Relaxed crystal structures

LiClO4 (I-42m), relaxed in r2SCAN+rVV10:
{"group": "I-42m", "cell": {"a": 4.309, "c": 7.263}, "sites": [["Cl", "2a", 0, 0, 0], ["Li", "2b", 0, 0, 0.5], ["O", "8i", 0.1936, 0.1936, 0.1156]]}

LiClO4 (R-3), relaxed in r2SCAN+rVV10:
{"group": "R-3", "cell": {"a": 5.273, "c": 20.983}, "sites": [["Cl", "6c", 0, 0, 0.2511], ["Li", "6c", 0, 0, 0.4112], ["O", "6c", 0, 0, 0.3198], ["O", "18f", 0.6216, 0.5657, 0.1053]]}

LiClO4 (Pmn21), relaxed in r2SCAN+rVV10:
{"group": "Pmn2_1", "cell": {"a": 6.155, "b": 4.787, "c": 4.665}, "sites": [["Cl", "2a", 0, 0.1716, 0], ["Li", "2a", 0, 0.7567, 0.4911], ["O", "4b", 0.1898, 0.3186, 0.8977], ["O", "2a", 0, 0.1627, 0.3102], ["O", "2a", 0, 0.8871, 0.8938]]}

LiClO4 (P21/m), relaxed in r2SCAN+rVV10:
{"group": "P2_1/m", "cell": {"a": 4.777, "b": 6.008, "c": 4.936, "beta": 87.3}, "sites": [["Cl", "2e", 0.8357, 0.25, 0.1833], ["Li", "2e", 0.3444, 0.25, 0.7848], ["O", "2e", 0.1383, 0.25, 0.1541], ["O", "2e", 0.7253, 0.25, 0.9149], ["O", "4f", 0.7406, 0.0557, 0.3332]]}

LiHSO4 (P1), relaxed in r2SCAN+rVV10:
{"group": "P1", "cell": {"a": 4.248, "b": 4.348, "c": 4.906, "alpha": 113.78, "beta": 120.23, "gamma": 88.22}, "sites": [["S", "1a", 0, 0, 0], ["Li", "1a", 0.5326, 0.526, 1.0309], ["O", "1a", 0.3602, 0.3099, 0.2527], ["O", "1a", 0.9201, 0.9296, 0.2266], ["O", "1a", 0.7194, 0.1487, 0.7944], ["O", "1a", 0.0941, 0.7119, 0.7927], ["H", "1a", 0.5642, 0.2527, 0.431]]}

LiClO4 (P-1), relaxed in r2SCAN+rVV10:
{"group": "P-1", "cell": {"a": 4.993, "b": 4.996, "c": 6.321, "alpha": 72.59, "beta": 94.08, "gamma": 107.36}, "sites": [["Cl", "2i", 0.8237, 0.6435, 0.2296], ["Li", "2i", 0.209, 0.2283, 0.3021], ["O", "2i", 0.8785, 0.8555, 0.3565], ["O", "2i", 0.6202, 0.3773, 0.3509], ["O", "2i", 0.083, 0.584, 0.2046], ["O", "2i", 0.7186, 0.7681, 0.0172]]}

LiClO4 (P-1), relaxed in r2SCAN+rVV10:
{"group": "P-1", "cell": {"a": 4.994, "b": 5.003, "c": 6.789, "alpha": 117.29, "beta": 81.06, "gamma": 107.48}, "sites": [["Cl", "2i", 0.8239, 0.8728, 0.2298], ["Li", "2i", 0.2088, 0.5305, 0.3018], ["O", "2i", 0.8791, 0.2115, 0.3569], ["O", "2i", 0.62, 0.7278, 0.3511], ["O", "2i", 0.0831, 0.7883, 0.2045], ["O", "2i", 0.7189, 0.785, 0.0176]]}

LiClO4 (Cc), relaxed in r2SCAN+rVV10:
{"group": "Cc", "cell": {"a": 5.111, "b": 11.893, "c": 5.643, "beta": 122.29}, "sites": [["Cl", "4a", 0.109, 0.1183, 0.835], ["Li", "4a", 0.8395, 0.1481, 0.2127], ["O", "4a", 0.9424, 0.1855, 0.925], ["O", "4a", 0.1424, 0.1842, 0.6324], ["O", "4a", 0.4101, 0.0898, 0.071], ["O", "4a", 0.9386, 0.0186, 0.6948]]}

LiClO4 (P-1), relaxed in r2SCAN:
{"group": "P-1", "cell": {"a": 4.949, "b": 6.121, "c": 5.024, "alpha": 81.35, "beta": 78.25, "gamma": 90.59}, "sites": [["Cl", "2i", 0.8023, 0.2172, 0.1777], ["Li", "2i", 0.3829, 0.2934, 0.7505], ["O", "2i", 0.0912, 0.2825, 0.1186], ["O", "2i", 0.7046, 0.2324, 0.9242], ["O", "2i", 0.7607, 0.9954, 0.3251], ["O", "2i", 0.6491, 0.3661, 0.3502]]}
